Relaxed crystal structures

RuReCl6 (P-31m), relaxed in r2SCAN:
{"group": "P-31m", "cell": {"a": 6.35, "c": 5.837}, "sites": [["Re", "1a", 0, 0, 0], ["Ru", "1b", 0, 0, 0.5], ["Cl", "6k", 0.2971, 0, 0.2476]]}

RuReBr2Cl4 (C2/m), relaxed in r2SCAN:
{"group": "C2/m", "cell": {"a": 6.594, "b": 11.125, "c": 5.906, "beta": 90.13}, "sites": [["Re", "2a", 0, 0, 0], ["Ru", "2c", 0, 0, 0.5], ["Br", "4i", 0.3111, 0, 0.25], ["Cl", "8j", -0.1382, 0.1471, 0.2473]]}

OsReCl6 (P-31m), relaxed in r2SCAN:
{"group": "P-31m", "cell": {"a": 6.35, "c": 5.766}, "sites": [["Re", "1a", 0, 0, 0], ["Os", "1b", 0, 0, 0.5], ["Cl", "6k", 0.299, 0, 0.2497]]}

RuReCl7 (C2), relaxed in r2SCAN+rVV10:
{"group": "C2", "cell": {"a": 15.031, "b": 6.149, "c": 11.446, "beta": 118.38}, "sites": [["Re", "4c", -0.0956, 0, 0.2858], ["Ru", "4c", -0.0329, -0.0079, 0.1052], ["Cl", "2a", 0, 0.2918, 0], ["Cl", "2b", 0, -0.1793, 0.5], ["Cl", "4c", 0.1147, -0.1585, 0.1126], ["Cl", "4c", -0.0594, -0.3258, 0.1992], ["Cl", "4c", 0.0615, 0.1492, 0.3165], ["Cl", "4c", -0.1862, 0.1499, 0.0724], ["Cl", "4c", -0.1238, 0.3018, 0.377], ["Cl", "4c", -0.2373, -0.1614, 0.2685]]}

RuReCl6 (Pnnm), relaxed in r2SCAN+rVV10:
{"group": "Pnnm", "cell": {"a": 5.787, "b": 6.09, "c": 10.551}, "sites": [["Re", "2a", 0, 0, 0], ["Ru", "2d", 0.5, 0, 0], ["Cl", "4g", 0.2479, 0.3105, 0], ["Cl", "8h", 0.2478, -0.1552, 0.1552]]}
